Relaxed structures from a DFT study of S substituting for Si at the coincidence interface of Si-terminated CoSi2(111) with Ru(0001)

They can include metastable forms and reference structures, such as a clean host or a free molecule. Learned potentials proposed many of the starting structures, and made any amorphous part.

A periodic cell (Co35Ru52SSi69), relaxed in r2SCAN with the first 34 atoms held:
157
Lattice="9.3964 3.255 0 -7.5171 6.51 0 5.6379 -1.085 23.7908" pbc="T T T"
Ru 3.912 2.855 18.976
Ru 2.38 4.944 18.976
Ru 4.955 5.226 18.976
Ru 8.289 0.727 19.127
Ru 1.214 2.445 19.085
Ru 6.659 3.095 19.085
Ru 12.126 3.571 19.127
Ru 7.745 5.472 19.127
Ru 3.374 7.486 19.085
Ru 5.478 0.576 19.239
Ru -0.377 4.727 19.239
Ru 6.146 7.722 19.239
Ru 9.387 3.257 19.702
Si 7.393 1.989 21.032
Si 11.482 2.164 21.032
Si -1.889 5.427 21.043
Si 9.285 5.617 21.032
Si 3.792 1.95 21.06
Si 1.656 5.5 21.06
Si 5.798 5.575 21.06
Co 3.749 4.342 21.362
Co 9.461 1.158 21.522
Co 7.531 4.242 21.522
Co 11.167 4.371 21.522
Co 5.596 1.034 21.928
Co -0.04 4.396 21.928
Co 5.69 7.596 21.928
Si 1.897 3.27 22.482
Si 5.603 3.274 22.482
Si 9.387 3.257 22.494
Si 3.747 6.482 22.482
Si 7.528 0.05 22.628
Si 13.093 3.25 22.628
Si 7.539 6.47 22.628
Si -1.89 5.428 0.125
Si 3.772 2.184 0.171
Si 1.868 5.403 0.171
Si 5.607 5.441 0.171
Si -0.012 2.173 0.364
Si -5.647 5.43 0.365
Si -0.009 8.682 0.364
Co -3.724 4.331 0.976
Co 3.748 4.341 0.958
Co -0.025 4.387 0.976
Co -1.921 7.563 0.976
Co 1.913 1.112 1.076
Co 7.463 4.368 1.076
Co 1.868 7.547 1.075
Si 5.596 3.233 1.781
Si -1.877 3.282 1.824
Si 1.864 3.294 1.78
Si 9.385 3.256 1.805
Si -3.754 6.485 1.823
Si -0.04 6.51 1.824
Si 3.783 6.494 1.78
Si -3.763 4.342 3.309
Si -0.012 4.348 3.309
Si 3.749 4.342 3.283
Si -1.893 7.593 3.31
Si 1.887 1.086 3.358
Si 7.501 4.359 3.358
Si 1.858 7.583 3.357
Co -1.894 3.279 4.127
Co 1.878 3.266 4.07
Co 5.614 3.26 4.072
Co 9.386 3.256 4.079
Co -3.749 6.504 4.126
Co -0.027 6.497 4.127
Co 3.752 6.497 4.07
Si -0.004 2.175 4.813
Si 7.497 2.173 4.814
Si 3.748 8.67 4.813
Si 3.75 2.175 4.873
Si -1.891 5.426 4.94
Si 1.871 5.42 4.872
Si 5.621 5.425 4.873
Si -1.932 3.275 6.414
Si 1.889 3.257 6.363
Si 5.617 3.274 6.364
Si 9.386 3.256 6.358
Si -3.732 6.54 6.413
Si -0.003 6.466 6.414
Si 3.739 6.495 6.362
Co 7.483 2.139 7.091
Co -0.027 2.205 7.091
Co 3.787 8.677 7.09
Co 3.767 2.215 7.208
Co 1.898 5.387 7.206
Co 5.58 5.421 7.208
Co -1.89 5.427 7.302
Si 1.856 1.099 7.815
Si 7.5 4.322 7.816
Si 1.887 7.598 7.816
Si 5.612 1.138 7.944
Si 0.043 4.326 7.941
Si 5.588 7.557 7.942
Si 3.748 4.34 8.078
Si 7.501 2.09 9.337
Si -0.08 2.217 9.336
Si 3.821 8.718 9.336
Si 3.745 2.192 9.506
S -1.89 5.426 9.483
Si 1.889 5.419 9.503
Si 5.61 5.415 9.504
Co 1.771 1.128 10.042
Co 7.518 4.237 10.044
Co 1.952 7.66 10.043
Co 5.571 0.939 10.394
Co -0.106 4.461 10.389
Co 5.778 7.621 10.391
Co 3.748 4.342 10.62
Si 5.814 3.111 10.918
Si 1.649 3.164 10.919
Si 9.385 3.255 10.943
Si 3.775 6.745 10.917
Si 3.423 0.058 11.026
Si 7.618 6.206 11.024
Si 0.2 6.76 11.024
Ru 1.365 0.952 12.73
Ru 7.873 3.973 12.73
Ru 2.006 8.099 12.731
Ru -1.89 5.429 12.823
Ru 4.141 1.206 12.928
Ru 6.719 1.44 12.877
Ru -0.25 3.222 12.876
Ru 0.839 5.568 12.928
Ru 6.266 6.25 12.928
Ru 4.775 8.363 12.878
Ru 2.54 3.463 13.002
Ru 5.114 3.737 13.003
Ru 3.591 5.827 13.003
Ru 2.734 0.246 14.918
Ru 1.124 2.443 14.933
Ru 6.706 3.016 14.934
Ru 9.386 3.255 14.856
Ru 7.802 5.509 14.918
Ru 0.712 7.267 14.918
Ru 3.418 7.565 14.934
Ru 5.512 0.464 14.969
Ru 3.922 2.71 15.026
Ru -0.49 4.755 14.969
Ru 2.251 5.006 15.027
Ru 5.074 5.305 15.027
Ru 6.227 7.806 14.969
Ru 9.507 1.721 17.044
Ru 2.412 3.372 16.967
Ru 5.257 3.67 16.968
Ru 7.994 3.921 17.042
Ru 10.656 4.131 17.043
Ru 3.576 5.986 16.968
Ru 4.067 1.123 17.053
Ru 6.796 1.431 17.078
Ru -0.297 3.159 17.078
Ru -1.889 5.428 17.145
Ru 0.801 5.676 17.052
Ru 6.375 6.229 17.053
Ru 4.746 8.438 17.078

A periodic cell (Co35Ru52SSi69), relaxed in r2SCAN with the first 34 atoms held:
157
Lattice="9.3964 3.255 0 -7.5171 6.51 0 5.6379 -1.085 23.7908" pbc="T T T"
Ru 3.912 2.855 18.976
Ru 2.38 4.944 18.976
Ru 4.955 5.226 18.976
Ru 8.289 0.727 19.127
Ru 1.214 2.445 19.085
Ru 6.659 3.095 19.085
Ru 12.126 3.571 19.127
Ru 7.745 5.472 19.127
Ru 3.374 7.486 19.085
Ru 5.478 0.576 19.239
Ru -0.377 4.727 19.239
Ru 6.146 7.722 19.239
Ru 9.387 3.257 19.702
Si 7.393 1.989 21.032
Si 11.482 2.164 21.032
Si -1.889 5.427 21.043
Si 9.285 5.617 21.032
Si 3.792 1.95 21.06
Si 1.656 5.5 21.06
Si 5.798 5.575 21.06
Co 3.749 4.342 21.362
Co 9.461 1.158 21.522
Co 7.531 4.242 21.522
Co 11.167 4.371 21.522
Co 5.596 1.034 21.928
Co -0.04 4.396 21.928
Co 5.69 7.596 21.928
Si 1.897 3.27 22.482
Si 5.603 3.274 22.482
Si 9.387 3.257 22.494
Si 3.747 6.482 22.482
Si 7.528 0.05 22.628
Si 13.093 3.25 22.628
Si 7.539 6.47 22.628
Si -1.889 5.43 0.127
Si 3.772 2.188 0.172
Si 1.871 5.405 0.173
Si 5.609 5.442 0.173
Si -0.011 2.175 0.365
Si -5.645 5.433 0.366
Si -0.007 8.683 0.365
Co -3.722 4.333 0.976
Co 3.751 4.345 0.962
Co -0.022 4.39 0.976
Co -1.921 7.566 0.977
Co 1.913 1.114 1.079
Co 7.466 4.367 1.078
Co 1.872 7.55 1.077
Si 5.598 3.236 1.787
Si -1.874 3.284 1.819
Si 1.866 3.298 1.78
Si 9.388 3.258 1.815
Si -3.753 6.487 1.822
Si -0.038 6.514 1.819
Si 3.786 6.498 1.787
Si -3.761 4.346 3.312
Si -0.008 4.351 3.31
Si 3.755 4.35 3.291
Si -1.889 7.601 3.312
Si 1.887 1.088 3.365
Si 7.507 4.356 3.363
Si 1.867 7.593 3.362
Co -1.892 3.275 4.116
Co 1.886 3.27 4.068
Co 5.62 3.268 4.08
Co 9.39 3.258 4.095
Co -3.747 6.508 4.122
Co -0.019 6.506 4.113
Co 3.756 6.508 4.08
Si 0.001 2.183 4.816
Si 7.5 2.173 4.832
Si 3.757 8.679 4.843
Si 3.755 2.176 4.88
Si -1.883 5.428 4.917
Si 1.874 5.426 4.873
Si 5.625 5.434 4.886
Si -1.927 3.279 6.408
Si 1.904 3.264 6.365
Si 5.613 3.291 6.374
Si 9.388 3.261 6.376
Si -3.722 6.532 6.418
Si -0.001 6.479 6.405
Si 3.745 6.513 6.377
Co 7.463 2.148 7.118
Co -0.01 2.221 7.088
Co 3.793 8.687 7.134
Co 3.785 2.205 7.211
Co 1.893 5.396 7.196
Co 5.581 5.447 7.225
Co -1.87 5.419 7.258
Si 7.496 4.337 7.825
Si 1.875 7.604 7.828
Si 1.87 1.114 7.858
Si 5.612 1.07 8.026
Si 0.024 4.359 8.025
Si 5.644 7.6 8.03
Si 3.744 4.343 8.079
Si -0.093 2.166 9.281
Si 7.486 2.135 9.36
Si 3.789 8.742 9.372
Si 3.792 2.209 9.485
Si -1.846 5.414 9.521
Si 1.929 5.446 9.476
Si 5.598 5.434 9.509
Co 1.8 1.165 10.113
Co 7.532 4.306 10.073
Co 1.898 7.671 10.051
Co 5.571 1.009 10.47
Co 0.051 4.393 10.475
Co 5.713 7.605 10.459
Co 3.816 4.392 10.59
Si 5.844 3.178 10.937
Si 9.355 3.232 10.944
Si 7.576 6.362 10.923
Si 3.695 6.763 10.933
Si 3.536 0.031 10.97
Si 0.122 6.68 10.959
S 1.398 2.883 11.237
Ru -1.899 5.439 12.288
Ru 1.34 0.926 12.757
Ru 7.857 3.939 12.767
Ru 2.015 8.103 12.759
Ru 4.14 1.199 12.917
Ru 6.73 1.439 12.871
Ru -0.331 3.211 12.873
Ru 0.829 5.607 12.93
Ru 6.3 6.24 12.908
Ru 4.765 8.373 12.869
Ru 2.566 3.483 12.976
Ru 5.12 3.75 13.016
Ru 3.589 5.837 13.011
Ru 2.74 0.245 14.916
Ru 6.696 3.005 14.947
Ru 9.381 3.253 14.876
Ru 7.798 5.509 14.922
Ru 0.706 7.265 14.924
Ru 3.427 7.567 14.941
Ru 5.512 0.449 14.961
Ru 1.125 2.454 14.956
Ru 3.914 2.708 15.018
Ru -0.499 4.759 14.973
Ru 2.251 5.005 15.02
Ru 5.083 5.315 15.028
Ru 6.236 7.813 14.953
Ru 9.508 1.721 17.043
Ru 2.416 3.376 16.968
Ru 5.248 3.671 16.965
Ru 7.991 3.915 17.047
Ru 10.655 4.13 17.045
Ru 3.574 5.983 16.965
Ru 4.072 1.121 17.06
Ru 6.793 1.421 17.079
Ru -0.306 3.167 17.083
Ru -1.892 5.427 17.126
Ru 0.798 5.673 17.06
Ru 6.376 6.237 17.052
Ru 4.754 8.441 17.079

A slab (Co35Ru52SSi69), relaxed in r2SCAN with the first 34 atoms held:
157
Lattice="9.3964 3.255 0 -7.5171 6.51 0 0 0 34.78" pbc="T T F"
Ru 3.912 2.855 12.574
Ru 2.38 4.944 12.574
Ru 4.955 5.226 12.574
Ru -1.651 2.217 12.725
Ru 1.214 2.445 12.683
Ru 6.659 3.095 12.683
Ru -4.788 6.826 12.725
Ru 0.772 7.237 12.725
Ru 3.374 7.486 12.683
Ru -3.25 4.467 12.837
Ru -0.377 4.727 12.837
Ru -2.039 7.086 12.837
Ru 9.387 3.257 13.3
Si -0.111 2.362 14.631
Si -5.432 5.419 14.631
Si -1.889 5.427 14.641
Si -0.124 8.499 14.631
Si 3.792 1.951 14.658
Si 1.656 5.5 14.658
Si 5.798 5.575 14.658
Co 3.749 4.342 14.96
Co 1.771 1.116 15.12
Co 7.531 4.242 15.12
Co 1.944 7.668 15.12
Co -3.706 4.341 15.526
Co -0.04 4.396 15.526
Co -1.921 7.544 15.526
Si 1.897 3.27 16.08
Si 5.603 3.274 16.08
Si 9.387 3.257 16.092
Si 3.747 6.482 16.08
Si -1.857 3.215 16.226
Si -3.821 6.505 16.226
Si 0.011 6.56 16.226
S 9.387 3.253 4.932
Ru 1.407 0.989 6.441
Ru 7.822 3.989 6.439
Ru 2.022 8.04 6.439
Ru -3.044 2.919 6.516
Ru -0.313 3.22 6.522
Ru 2.422 3.394 6.501
Ru 5.237 3.659 6.499
Ru -4.584 5.164 6.522
Ru -1.889 5.425 6.529
Ru 0.863 5.672 6.515
Ru 3.592 5.966 6.502
Ru -3.478 7.677 6.515
Ru -0.765 7.894 6.521
Ru -1.591 2.254 8.538
Ru 1.113 2.479 8.512
Ru 3.909 2.74 8.514
Ru 6.68 2.986 8.512
Ru 2.284 5.001 8.516
Ru 5.056 5.275 8.514
Ru -4.78 6.752 8.538
Ru 0.708 7.267 8.537
Ru 3.458 7.557 8.513
Ru 9.387 3.254 8.554
Ru -3.178 4.531 8.566
Ru -0.47 4.756 8.567
Ru -2.017 6.988 8.566
Ru 2.427 3.393 10.539
Ru 5.231 3.671 10.539
Ru 3.589 5.962 10.538
Ru -3.039 2.957 10.632
Ru 0.826 5.668 10.632
Ru -3.453 7.66 10.631
Ru 1.265 0.893 10.659
Ru -0.298 3.171 10.694
Ru 7.978 3.916 10.66
Ru -4.639 5.178 10.696
Ru -1.889 5.428 10.731
Ru -0.73 7.934 10.696
Ru 2.002 8.217 10.66
Si 3.749 4.343 17.514
Si 1.847 1.098 17.561
Si 7.511 4.317 17.561
Si 1.891 7.613 17.561
Si -3.767 4.338 17.753
Si -0.005 4.346 17.753
Si -1.892 7.599 17.753
Co 1.917 3.242 18.369
Co 5.617 3.305 18.369
Co 9.387 3.257 18.363
Co 3.714 6.478 18.369
Co -1.883 3.208 18.47
Co -3.813 6.532 18.471
Co 0.031 6.542 18.471
Si 0.028 2.157 19.186
Si 3.768 2.193 19.206
Si -5.678 5.402 19.187
Si -1.888 5.427 19.206
Si 1.881 5.399 19.206
Si 5.601 5.432 19.207
Si -0.016 8.72 19.187
Si 1.881 3.253 20.705
Si 5.631 3.267 20.705
Si 9.389 3.257 20.696
Si 3.743 6.507 20.705
Si -1.884 3.252 20.756
Si -3.771 6.512 20.756
Si -0.005 6.517 20.756
Co 0.006 2.163 21.485
Co 3.758 2.178 21.5
Co -5.658 5.419 21.485
Co -1.887 5.426 21.486
Co 1.874 5.418 21.499
Co 5.622 5.429 21.5
Co -0.007 8.696 21.485
Si -3.771 4.343 22.242
Si -0.008 4.334 22.242
Si -1.882 7.598 22.242
Si 1.877 1.08 22.253
Si 3.751 4.34 22.258
Si 7.511 4.347 22.255
Si 1.864 7.594 22.254
Si 0.004 2.162 23.794
Si 3.755 2.175 23.798
Si -5.655 5.42 23.795
Si -1.886 5.425 23.775
Si 1.878 5.421 23.799
Si 5.628 5.421 23.799
Si -0.004 8.693 23.795
Co -3.766 4.337 24.54
Co -0.004 4.337 24.538
Co -1.884 7.596 24.539
Co 1.887 1.077 24.567
Co 3.753 4.338 24.567
Co 7.512 4.353 24.569
Co 1.862 7.586 24.567
Si 1.87 3.248 25.334
Si -1.883 3.268 25.327
Si 5.639 3.251 25.334
Si -3.75 6.499 25.326
Si -0.019 6.5 25.326
Si 3.751 6.513 25.334
Si 1.874 9.762 25.319
Si -3.776 4.331 26.829
Si 0.005 4.331 26.827
Si -1.885 7.608 26.829
Si 1.915 1.054 26.871
Si 3.754 4.338 26.863
Si 7.514 4.388 26.872
Si 1.828 7.57 26.871
Co 1.878 3.24 27.622
Co -1.881 3.308 27.605
Co 5.641 3.262 27.623
Co -3.717 6.477 27.602
Co -0.055 6.48 27.602
Co 3.741 6.51 27.622
Co 1.874 9.761 27.594
Si 0.002 2.143 28.231
Si 3.754 2.173 28.246
Si -5.665 5.428 28.229
Si 1.879 5.418 28.246
Si 5.627 5.419 28.248
Si 0.01 8.691 28.23

A slab (Co35Ru52SSi69), relaxed in r2SCAN with the first 34 atoms held:
157
Lattice="9.3964 3.255 0 -7.5171 6.51 0 0 0 34.78" pbc="T T F"
Ru 3.912 2.855 12.574
Ru 2.38 4.944 12.574
Ru 4.955 5.226 12.574
Ru -1.651 2.217 12.725
Ru 1.214 2.445 12.683
Ru 6.659 3.095 12.683
Ru -4.788 6.826 12.725
Ru 0.772 7.237 12.725
Ru 3.374 7.486 12.683
Ru -3.25 4.467 12.837
Ru -0.377 4.727 12.837
Ru -2.039 7.086 12.837
Ru 9.387 3.257 13.3
Si -0.111 2.362 14.631
Si -5.432 5.419 14.631
Si -1.889 5.427 14.641
Si -0.124 8.499 14.631
Si 3.792 1.951 14.658
Si 1.656 5.5 14.658
Si 5.798 5.575 14.658
Co 3.749 4.342 14.96
Co 1.771 1.116 15.12
Co 7.531 4.242 15.12
Co 1.944 7.668 15.12
Co -3.706 4.341 15.526
Co -0.04 4.396 15.526
Co -1.921 7.544 15.526
Si 1.897 3.27 16.08
Si 5.603 3.274 16.08
Si 9.387 3.257 16.092
Si 3.747 6.482 16.08
Si -1.857 3.215 16.226
Si -3.821 6.505 16.226
Si 0.011 6.56 16.226
Ru 1.298 0.908 6.506
Ru -3.038 2.942 6.518
Ru -0.306 3.17 6.521
Ru 2.449 3.412 6.505
Ru 5.206 3.677 6.504
Ru 7.95 3.932 6.505
Ru -4.63 5.183 6.521
Ru -1.886 5.425 6.524
Ru 0.841 5.671 6.518
Ru 3.6 5.933 6.505
Ru -3.463 7.665 6.518
Ru -0.722 7.923 6.519
Ru 2.006 8.182 6.505
Ru -1.592 2.255 8.54
Ru 1.123 2.482 8.518
Ru 3.912 2.736 8.514
Ru 6.674 2.993 8.518
Ru 9.387 3.256 8.534
Ru 2.28 5.003 8.515
Ru 5.059 5.282 8.515
Ru -4.779 6.754 8.54
Ru 0.709 7.266 8.54
Ru 3.455 7.546 8.519
Ru -3.184 4.534 8.563
Ru -0.466 4.75 8.564
Ru -2.012 6.995 8.562
Ru 2.43 3.394 10.542
Ru 5.231 3.674 10.543
Ru 3.588 5.96 10.543
Ru -3.04 2.961 10.635
Ru 0.824 5.664 10.635
Ru -3.448 7.659 10.634
Ru 1.266 0.893 10.661
Ru -0.296 3.168 10.682
Ru 7.978 3.916 10.662
Ru -4.642 5.178 10.682
Ru -1.888 5.428 10.723
Ru -0.728 7.937 10.682
Ru 2.003 8.217 10.661
Si 3.749 4.343 17.514
Si 1.847 1.098 17.562
Si 7.509 4.318 17.562
Si 1.89 7.612 17.562
Si -3.767 4.338 17.754
Si -0.007 4.347 17.754
Si -1.894 7.598 17.754
Co 1.916 3.243 18.367
Co 5.615 3.304 18.368
Co 9.386 3.257 18.361
Co 3.714 6.478 18.368
Co -1.882 3.209 18.471
Co -3.814 6.531 18.471
Co 0.029 6.542 18.472
Si 0.029 2.157 19.183
Si 3.767 2.193 19.203
Si -5.679 5.401 19.183
Si -1.889 5.427 19.206
Si 1.88 5.399 19.202
Si 5.601 5.431 19.204
Si -0.017 8.721 19.184
Si 1.88 3.252 20.704
Si 5.629 3.268 20.705
Si 9.388 3.257 20.696
Si 3.74 6.506 20.705
Si -1.886 3.253 20.76
Si -3.772 6.511 20.759
Si -0.008 6.516 20.76
Co 0.004 2.165 21.479
Co 3.757 2.175 21.495
Co -5.66 5.416 21.48
Co -1.889 5.426 21.489
Co 1.87 5.417 21.495
Co 5.62 5.43 21.496
Co -0.011 8.696 21.481
Si 1.874 1.077 22.252
Si -3.775 4.343 22.252
Si -0.011 4.334 22.252
Si 3.748 4.339 22.253
Si 7.51 4.348 22.254
Si -1.884 7.597 22.253
Si 1.86 7.593 22.254
Si 0.005 2.163 23.791
Si 3.756 2.169 23.794
Si -5.659 5.415 23.791
Si -1.888 5.425 23.777
Si 1.869 5.419 23.794
Si 5.626 5.427 23.795
Si -0.01 8.695 23.792
Co 1.886 1.072 24.558
Co -3.768 4.34 24.554
Co -0.01 4.337 24.553
Co 3.75 4.337 24.554
Co 7.512 4.358 24.559
Co -1.885 7.593 24.554
Co 1.852 7.586 24.559
Si 1.882 3.237 25.331
Si 5.638 3.269 25.331
Si 9.389 3.252 25.332
Si 3.732 6.504 25.33
Si -1.886 3.261 25.353
Si -3.758 6.502 25.351
Si -0.016 6.502 25.353
Si -3.823 4.306 26.808
Si 0.047 4.305 26.808
Si -1.885 7.658 26.808
Si 1.916 1.052 26.869
Si 3.751 4.337 26.86
Si 7.514 4.391 26.87
Si 1.822 7.569 26.87
Co 1.874 3.237 27.627
Co 5.641 3.261 27.628
Co 9.389 3.252 27.609
Co 3.737 6.512 27.626
Co -1.886 3.361 27.661
Co -3.671 6.451 27.659
Co -0.104 6.452 27.66
Si -0.009 2.151 28.254
Si 3.754 2.169 28.269
Si -5.66 5.431 28.253
Si 1.869 5.419 28.269
Si 5.626 5.425 28.27
Si 0.007 8.685 28.256
S -1.887 5.422 28.444
